Relaxed point defects in AlSbO4 (P2/c)

Each is one defect in a periodic cell, named by the atoms that it adds and removes. Nearby atoms may have rearranged, and its site needn't be the most stable one. Unless it was free, the lattice is the bulk crystal's, which may come from another functional.

One interstitial F atom (Al16FO64Sb16, charge -1), loosely relaxed in r2SCAN:
97
Lattice="8.925 -5.4529 0.0552 -8.925 -5.4529 -0.0552 0.0251 -5.4529 -9.8559" pbc="T T T"
O -1.209 -14.233 -9.543
O -1.021 -11.551 -9.455
O -5.502 -11.546 -9.466
O -5.655 -8.754 -9.536
O -1.191 -8.773 -9.474
O 3.249 -8.764 -9.465
O 3.436 -11.551 -9.399
O -1.024 -6.092 -9.422
Al -2.203 -12.832 -8.675
Sb -4.437 -9.976 -8.656
Sb 0.027 -15.412 -8.629
Al 2.263 -12.832 -8.589
Sb 0.033 -10.004 -8.615
Sb 4.485 -9.974 -8.598
Al -2.208 -7.378 -8.623
Al 2.259 -7.378 -8.598
O -3.396 -11.541 -7.893
O 1.308 -14.255 -7.757
O 1.078 -11.549 -7.801
O 5.536 -11.536 -7.774
O -3.211 -8.76 -7.769
O 5.732 -8.768 -7.75
O 1.076 -6.094 -7.812
O 1.248 -8.768 -7.746
O -1.05 -13.16 -7.199
O -5.669 -7.596 -7.056
O -5.488 -10.282 -6.999
O -1.085 -10.309 -6.987
O 3.411 -10.279 -6.953
O -1.216 -7.607 -7.035
O 3.258 -7.625 -6.966
O -1.047 -4.841 -6.985
Al -6.669 -8.987 -6.196
Al -2.222 -8.978 -6.168
Al 2.19 -9.026 -6.151
Al 6.753 -8.967 -6.18
Sb -4.456 -6.369 -6.163
Sb 0.006 -6.386 -6.159
Sb -0.043 -11.882 -6.15
Sb 4.518 -6.39 -6.134
O 6.117 -7.313 -5.589
O 0.981 -10.304 -5.407
O -3.414 -10.228 -5.37
O 1.047 -4.806 -5.361
O 1.241 -13.057 -5.284
O 5.494 -10.186 -5.34
O -3.2 -7.568 -5.314
O 1.214 -7.599 -5.291
O -5.692 -8.754 -4.6
O -1.23 -8.762 -4.571
O -1.231 -3.313 -4.596
O 2.872 -9.042 -4.466
O -5.486 -6.107 -4.515
O -1.058 -6.076 -4.502
O 3.358 -6.029 -4.519
O -1.024 -11.556 -4.446
F 4.68 -7.907 -4.145
Sb -4.473 -9.969 -3.718
Sb 0.017 -9.972 -3.7
Sb 4.456 -9.875 -3.655
Al -6.678 -7.367 -3.743
Al -2.237 -7.368 -3.705
Al 2.215 -7.418 -3.696
Al 6.636 -7.429 -3.661
Sb 0.003 -4.512 -3.692
O 1.094 -11.522 -2.877
O -3.42 -6.095 -2.934
O 1.075 -6.093 -2.906
O -3.231 -8.766 -2.847
O 5.545 -6.063 -2.832
O 1.244 -3.307 -2.818
O 1.14 -8.714 -2.734
O -3.062 -3.483 -2.722
O -5.695 -7.6 -2.133
O -1.255 -7.586 -2.11
O 3.216 -7.606 -2.077
O -1.21 -2.157 -2.099
O -1.049 -10.278 -2.037
O -5.51 -4.801 -2.046
O -0.994 -4.841 -2.01
O 3.406 -4.826 -1.998
Al -2.233 -8.995 -1.264
Sb -4.453 -6.381 -1.276
Al 2.226 -8.987 -1.203
Sb 0.027 -6.418 -1.247
Sb 4.471 -6.409 -1.199
Al -2.173 -3.565 -1.188
Al 2.231 -3.525 -1.211
Sb 0.004 -0.939 -1.235
O 1.064 -10.28 -0.416
O -3.237 -7.611 -0.394
O -3.388 -4.839 -0.429
O 1.077 -4.833 -0.415
O 5.515 -4.829 -0.396
O 1.241 -7.606 -0.323
O 5.713 -7.602 -0.306
O 1.236 -2.147 -0.346

One interstitial F atom (Al16FO64Sb16, charge +3), loosely relaxed in r2SCAN:
97
Lattice="8.925 -5.4529 0.0552 -8.925 -5.4529 -0.0552 0.0251 -5.4529 -9.8559" pbc="T T T"
O -1.151 -14.243 -9.474
O -5.443 -11.565 -9.455
O -5.627 -8.76 -9.55
O -1.189 -8.769 -9.498
O 3.278 -8.769 -9.477
O -0.979 -11.566 -9.401
O 3.457 -11.526 -9.417
O -0.989 -6.109 -9.394
Sb -4.377 -9.969 -8.728
Al -2.208 -7.388 -8.659
Sb 0.084 -15.442 -8.597
Al -2.13 -12.857 -8.64
Al 2.3 -12.809 -8.64
Sb 0.051 -9.97 -8.618
Sb 4.528 -9.962 -8.609
Al 2.285 -7.383 -8.605
O -3.27 -11.539 -7.908
O 1.128 -11.538 -7.816
O 5.596 -11.524 -7.792
O -3.185 -8.784 -7.786
O 1.341 -14.229 -7.743
O 5.752 -8.753 -7.703
O 1.27 -8.744 -7.716
O 1.101 -6.088 -7.72
O -1.255 -7.678 -7.059
O -5.565 -7.555 -7.128
O -1.159 -13.096 -7.014
O -5.362 -10.286 -7.045
O -1.007 -10.3 -6.958
O 3.279 -7.59 -6.993
O 3.474 -10.26 -6.94
O -1.02 -4.864 -6.932
Al -6.45 -8.894 -6.341
Sb 4.619 -6.434 -6.265
Sb 0.066 -11.856 -6.17
Al -2.211 -9.042 -6.185
Sb -0.082 -6.516 -6.183
Sb -4.381 -6.346 -6.189
Al 2.289 -9.003 -6.142
Al 6.728 -8.995 -6.106
O -3.391 -10.324 -5.354
O -7.546 -7.595 -5.371
O 0.776 -4.509 -5.372
O 1.092 -10.27 -5.343
O 5.564 -10.268 -5.298
O -3.216 -7.64 -5.292
O 1.296 -7.516 -5.266
O 5.725 -7.61 -5.249
O 2.05 -4.942 -5.118
O -5.579 -8.769 -4.603
O -1.196 -8.769 -4.587
O -1.01 -11.57 -4.511
O 3.221 -8.783 -4.523
O -5.47 -6.112 -4.531
O -1.04 -6.09 -4.495
O -1.235 -3.307 -4.549
F 3.589 -6.283 -4.411
Sb 0.014 -10.008 -3.687
Al -6.68 -7.351 -3.713
Al -2.179 -7.38 -3.686
Sb 4.482 -9.975 -3.641
Sb -4.298 -9.937 -3.646
Al 2.177 -7.465 -3.612
Al 6.724 -7.376 -3.643
Sb -0.122 -4.488 -3.527
O 1.076 -11.561 -2.877
O -3.378 -6.107 -2.924
O 1.037 -6.078 -2.891
O 5.558 -6.096 -2.856
O 1.226 -8.799 -2.78
O 5.717 -8.758 -2.783
O -3.138 -8.732 -2.797
O 1.268 -3.336 -2.837
O -5.658 -7.641 -2.157
O -1.179 -7.62 -2.092
O 3.237 -7.613 -2.088
O -5.496 -4.858 -2.055
O 3.436 -4.85 -2.074
O -1.189 -2.191 -2.111
O -1.035 -10.309 -2.025
O -1.11 -4.875 -1.94
Sb -4.419 -6.436 -1.261
Al -2.158 -9.012 -1.203
Al 2.26 -9.033 -1.197
Sb 0.041 -6.439 -1.181
Sb 4.474 -6.417 -1.198
Al -2.233 -3.529 -1.221
Al 2.254 -3.548 -1.217
Sb 0.021 -0.96 -1.209
O -3.365 -4.847 -0.491
O 1.096 -10.313 -0.396
O -3.177 -7.631 -0.37
O 1.077 -4.831 -0.434
O 5.542 -4.836 -0.415
O 1.278 -7.634 -0.339
O 5.714 -7.611 -0.326
O 1.268 -2.163 -0.344

One interstitial F atom (Al16FO64Sb16, atomic moments summing to 0.9 μB), loosely relaxed in r2SCAN:
97
Lattice="8.925 -5.4529 0.0552 -8.925 -5.4529 -0.0552 0.0251 -5.4529 -9.8559" pbc="T T T"
O -1.216 -14.199 -9.525
O -5.517 -11.516 -9.471
O -5.671 -8.747 -9.539
O -1.194 -8.734 -9.491
O 3.246 -8.722 -9.493
O -1.049 -6.07 -9.458
O -1.01 -11.524 -9.446
O 3.447 -11.523 -9.417
Al -2.205 -12.802 -8.657
Sb -4.451 -9.949 -8.653
Al -2.221 -7.349 -8.657
Sb 0.02 -15.396 -8.646
Al 2.267 -12.813 -8.617
Sb 0.043 -9.962 -8.639
Sb 4.476 -9.936 -8.616
Al 2.234 -7.35 -8.627
O -3.398 -11.511 -7.865
O 1.258 -14.203 -7.755
O 1.096 -11.518 -7.824
O 5.536 -11.516 -7.814
O -3.213 -8.732 -7.795
O 1.247 -8.733 -7.761
O 1.058 -6.065 -7.831
O 5.717 -8.736 -7.741
O -1.181 -13.037 -7.088
O -5.682 -7.584 -7.08
O -1.226 -7.565 -7.052
O -5.519 -10.249 -7.002
O -1.037 -10.248 -6.991
O 3.417 -10.249 -6.964
O 3.234 -7.57 -7.027
O -1.046 -4.793 -6.985
Sb 0.019 -11.819 -6.188
Al -6.698 -8.959 -6.212
Al -2.218 -8.953 -6.198
Al 2.231 -8.955 -6.172
Al 6.714 -8.944 -6.152
Sb -4.449 -6.375 -6.22
Sb 0 -6.357 -6.166
Sb 4.466 -6.354 -6.157
O -3.409 -10.221 -5.407
O 1.063 -10.242 -5.376
O 5.502 -10.23 -5.356
O 5.79 -7.499 -5.377
O 1.05 -4.788 -5.357
O 1.235 -13.026 -5.295
O -3.219 -7.571 -5.33
O 1.237 -7.563 -5.293
O 3.188 -8.762 -4.577
O -5.705 -8.73 -4.618
O -1.22 -8.724 -4.597
O -5.539 -6.072 -4.573
O -1.034 -11.471 -4.536
O 7.686 -8.692 -4.535
O 3.451 -6.074 -4.468
O -1.075 -6.042 -4.504
Al -6.704 -7.357 -3.752
Sb 4.418 -9.981 -3.711
Sb -4.45 -9.901 -3.737
Sb 0.019 -9.923 -3.714
Al -2.221 -7.37 -3.72
Al 2.237 -7.34 -3.693
Al 6.707 -7.223 -3.733
Sb -0.016 -4.481 -3.699
F 5.078 -7.972 -3.209
O -3.49 -6.21 -2.959
O 1.047 -11.519 -2.911
O -3.212 -8.716 -2.854
O 1.064 -6.064 -2.923
O 1.243 -8.731 -2.819
O 5.612 -5.862 -2.824
O -2.839 -4.14 -2.802
O 1.219 -3.273 -2.829
O -1.308 -2.139 -2.16
O -1.034 -10.238 -2.056
O -5.727 -7.562 -2.144
O -1.218 -7.57 -2.12
O -5.494 -4.767 -2.072
O 3.126 -7.496 -2.027
O -0.911 -4.806 -1.951
O 3.405 -4.765 -2.03
Al -2.23 -8.958 -1.265
Sb -4.47 -6.388 -1.257
Sb -0.028 -0.929 -1.265
Al 2.227 -8.96 -1.213
Sb 0.054 -6.402 -1.24
Sb 4.469 -6.34 -1.238
Al -2.168 -3.573 -1.175
Al 2.223 -3.505 -1.231
O 1.053 -10.269 -0.444
O -3.228 -7.582 -0.385
O 5.686 -7.612 -0.388
O -3.399 -4.834 -0.419
O 1.112 -4.823 -0.407
O 5.518 -4.789 -0.401
O 1.2 -2.134 -0.371
O 1.213 -7.621 -0.316

One interstitial F atom (Al16FO64Sb16, charge +2, atomic moments summing to 0.9 μB), loosely relaxed in r2SCAN:
97
Lattice="8.925 -5.4529 0.0552 -8.925 -5.4529 -0.0552 0.0251 -5.4529 -9.8559" pbc="T T T"
O -5.661 -8.769 -9.602
O -1.17 -14.191 -9.519
O -5.481 -11.532 -9.49
O -1.004 -11.534 -9.453
O -1.161 -8.76 -9.499
O 3.282 -8.746 -9.495
O -1.031 -6.091 -9.45
O 3.483 -11.52 -9.413
Sb -4.428 -9.965 -8.678
Sb 0.01 -15.426 -8.624
Al -2.175 -12.813 -8.643
Al 2.28 -12.845 -8.645
Sb 0.066 -9.985 -8.643
Al -2.175 -7.38 -8.632
Al 2.258 -7.365 -8.628
Sb 4.494 -9.91 -8.549
O 1.117 -11.555 -7.854
O -3.37 -11.537 -7.866
O 1.272 -14.23 -7.786
O 5.56 -11.525 -7.813
O -3.191 -8.764 -7.8
O 1.281 -8.766 -7.779
O 1.069 -6.089 -7.837
O 5.743 -8.732 -7.702
O -5.661 -7.634 -7.116
O -1.214 -7.605 -7.053
O -1.203 -13.042 -7.046
O -5.481 -10.29 -7.019
O -0.999 -10.282 -6.994
O 3.261 -7.611 -7.031
O -1.048 -4.819 -6.976
O 3.429 -10.294 -6.941
Sb 0.062 -11.855 -6.199
Al -6.669 -9.01 -6.239
Al -2.189 -9.006 -6.2
Al 2.233 -9.001 -6.198
Sb -4.427 -6.447 -6.248
Sb -0.002 -6.384 -6.191
Sb 4.499 -6.413 -6.152
Al 6.732 -8.975 -6.12
O -3.369 -10.301 -5.394
O 1.089 -10.285 -5.376
O 1.085 -4.846 -5.38
O 1.265 -13.076 -5.313
O 5.515 -10.286 -5.334
O -3.207 -7.622 -5.328
O 1.214 -7.619 -5.345
O 5.721 -7.622 -5.207
O -5.682 -8.787 -4.629
O -1.208 -8.768 -4.596
O 3.191 -8.781 -4.593
O -5.537 -6.147 -4.598
O -1.16 -3.286 -4.615
O -1.005 -11.523 -4.543
O -1.043 -6.08 -4.519
O 3.433 -6.118 -4.483
Sb 4.359 -10.069 -3.764
Sb -4.441 -9.972 -3.761
Al -6.694 -7.416 -3.762
Al 2.134 -7.359 -3.817
Sb 0.023 -9.972 -3.721
Al -2.211 -7.387 -3.741
Al 6.842 -7.317 -3.732
Sb 0.034 -4.523 -3.727
O -3.44 -6.091 -2.956
F -2.895 -3.638 -2.985
O 1.07 -11.552 -2.904
O -3.203 -8.781 -2.858
O 1.081 -6.103 -2.923
O 5.558 -6.14 -2.86
O 1.261 -8.766 -2.832
O 1.264 -3.332 -2.831
O 4.297 -8.148 -2.416
O -5.679 -7.6 -2.16
O -1.04 -10.284 -2.061
O -1.213 -7.589 -2.143
O 3.135 -7.45 -2.088
O -5.538 -4.816 -2.098
O -1.238 -2.171 -2.143
O -0.997 -4.83 -2.042
O 3.478 -4.83 -2.008
Al -2.176 -8.948 -1.262
Sb -4.434 -6.416 -1.266
Sb 0.02 -6.391 -1.253
Al 2.117 -9.085 -1.179
Al -2.111 -3.572 -1.184
Al 2.248 -3.528 -1.226
Sb 0.002 -0.96 -1.25
Sb 4.625 -6.249 -1.116
O -3.397 -4.797 -0.509
O 1.036 -10.31 -0.426
O -3.186 -7.585 -0.391
O 1.279 -7.599 -0.409
O 1.098 -4.836 -0.446
O 1.246 -2.15 -0.375
O 5.752 -7.594 -0.339
O 5.593 -4.743 -0.344

One interstitial F atom (Al32FO128Sb32, charge +1), loosely relaxed in r2SCAN:
193
Lattice="-8.9501 0 9.8007 8.8998 0 9.9111 -8.925 10.9057 -0.0552" pbc="T T T"
Sb -0.001 0.949 1.226
Al -2.241 3.534 1.227
Sb -4.467 6.394 1.209
Al -6.7 8.986 1.187
O -3.413 4.831 2.031
O -7.7 7.594 2.041
O -7.886 10.278 1.981
O -3.235 2.155 2.092
O -1.25 3.311 2.826
O -5.718 8.756 2.792
O -1.076 0.649 2.879
O -5.54 6.079 2.856
Al -6.747 7.36 3.619
Sb -8.971 9.993 3.625
Al -2.252 1.936 3.69
Sb -4.486 4.522 3.674
O -7.914 6.072 4.442
O -3.427 0.641 4.472
O 1.034 0.629 4.505
O -3.476 6.119 4.535
O -7.762 8.757 4.473
O -3.249 3.327 4.558
O 1.219 3.296 4.584
O -3.236 8.749 4.61
O -10.192 7.589 5.224
O -5.819 7.582 5.208
O -5.718 2.141 5.253
O -1.259 2.16 5.282
O -5.588 4.807 5.315
O -5.531 10.241 5.345
O -10.009 10.281 5.297
O -1.078 4.84 5.364
Al -6.831 8.987 6.025
Sb -4.481 0.941 6.134
Al -6.732 3.511 6.124
Sb -8.981 6.365 6.101
Sb -4.631 6.382 6.146
Al -11.185 8.977 6.089
Al -2.124 9.056 6.098
Sb -0.03 0.95 6.157
Sb 4.452 0.939 6.175
Al -2.262 3.548 6.152
Al 2.224 3.52 6.174
Sb 0.012 6.388 6.156
O -7.925 4.799 6.911
O -3.489 4.846 6.937
F -2.814 7.269 6.879
O -12.35 10.276 6.884
O -7.904 10.262 6.903
O -3.348 10.31 6.939
O -7.709 2.142 6.993
O 1.224 2.129 7.044
O -3.253 2.158 7.014
O 1.053 4.804 6.961
O -12.179 7.593 6.958
O -7.745 7.579 6.976
O -4.553 8.164 7.317
O -5.724 3.285 7.715
O -1.263 3.32 7.742
O -10.193 8.757 7.688
O -5.84 8.785 7.715
O -1.254 8.764 7.742
O -5.54 0.628 7.79
O -1.082 0.638 7.815
O 3.419 0.598 7.847
O 3.213 3.29 7.773
O -5.661 5.998 7.806
O -10.02 6.076 7.772
O -1.007 6.076 7.849
Sb -13.409 9.968 8.542
Al -6.712 1.92 8.589
Al -2.261 1.928 8.608
Al 2.218 1.907 8.638
Sb -8.972 4.498 8.579
Sb -4.505 4.492 8.604
Sb 0.004 4.493 8.624
Al -6.823 7.291 8.616
Al -11.191 7.375 8.559
Sb -8.971 9.968 8.566
Sb -4.367 10.016 8.615
Al -2.138 7.34 8.685
O -7.886 0.638 9.376
O -3.435 0.634 9.409
O 1.034 0.62 9.42
O -12.362 6.086 9.354
O -7.937 6.062 9.402
O -3.443 6.11 9.361
O 1.058 6.068 9.442
O -12.18 8.761 9.429
O -7.707 8.763 9.415
O 5.535 0.657 9.484
O -7.718 3.31 9.452
O -3.253 3.31 9.477
O 1.224 3.288 9.509
O 5.676 3.312 9.535
O -3.194 8.756 9.478
O 1.214 8.762 9.497
O -14.647 7.599 10.128
O -5.732 7.588 10.141
O -5.726 2.145 10.187
O -1.26 2.147 10.198
O 3.209 2.13 10.233
O -10.18 2.157 10.152
O -10.025 4.817 10.239
O -10.193 7.598 10.161
O -1.222 7.596 10.238
O -14.472 10.272 10.201
O -10.009 10.273 10.228
O -5.504 10.257 10.222
O -5.546 4.82 10.26
O -1.075 4.813 10.273
O 3.388 4.809 10.315
O -1.073 10.276 10.276
Sb -4.49 6.397 11.045
Al -11.191 8.981 11.027
Al -6.711 8.973 11.022
Sb -4.498 0.932 11.068
Sb -0.025 0.945 11.075
Sb 4.439 0.947 11.134
Al -6.729 3.528 11.053
Al -2.261 3.525 11.071
Al 2.214 3.52 11.105
Sb -8.985 6.385 11.06
Sb -0.007 6.359 11.094
Al -2.24 8.988 11.092
O -7.915 4.817 11.848
O -12.368 10.263 11.826
O -7.884 10.269 11.809
O -7.723 2.146 11.918
O -3.258 2.136 11.937
O -3.437 4.821 11.853
O 1.03 4.8 11.904
O -12.189 7.599 11.909
O -7.722 7.595 11.898
O -3.255 7.597 11.925
O -3.434 10.277 11.867
O 1.212 2.139 11.962
O -5.736 3.307 12.646
O -10.199 8.769 12.623
O -5.72 8.755 12.62
O -5.553 0.623 12.729
O -1.073 0.628 12.735
O -1.273 3.298 12.664
O 3.198 3.301 12.703
O -10.03 6.082 12.717
O -5.547 6.086 12.702
O -1.091 6.075 12.737
O -1.28 8.763 12.674
O 3.369 0.624 12.769
Al -6.73 1.918 13.51
Al -2.266 1.913 13.529
Sb -8.961 4.503 13.51
Sb -4.496 4.512 13.514
Al -11.193 7.38 13.506
Al -6.719 7.373 13.497
Al -2.271 7.369 13.533
Sb -13.426 9.944 13.479
Sb -8.928 9.963 13.468
Sb -4.501 9.961 13.525
Al 2.197 1.923 13.565
Sb -0.047 4.497 13.553
O -3.443 0.613 14.328
O 1.032 0.632 14.347
O -7.893 6.075 14.296
O -3.447 6.081 14.323
O -3.273 3.295 14.395
O 1.182 3.29 14.434
O -7.7 8.767 14.36
O -3.269 8.758 14.399
O -10.114 7.641 15.043
O -5.741 2.131 15.108
O -1.28 2.137 15.13
O -5.732 7.591 15.1
O -9.988 10.302 15.122
O -5.553 4.81 15.176
O -1.12 4.804 15.201
O -5.553 10.269 15.18
Sb -0.025 0.951 16.004
Al -2.288 3.519 15.994
Sb -4.505 6.383 15.985
Al -6.722 8.978 15.97
O -3.454 4.813 16.794
O -7.72 7.596 16.84
O -7.911 10.27 16.755
O -3.276 2.142 16.869
O -1.289 3.301 17.592
O -5.563 6.078 17.645
O -5.737 8.759 17.572
O -1.085 0.638 17.666
Al -6.731 7.373 18.441
Sb -8.953 9.98 18.421
Al -2.265 1.94 18.463
Sb -4.511 4.51 18.454
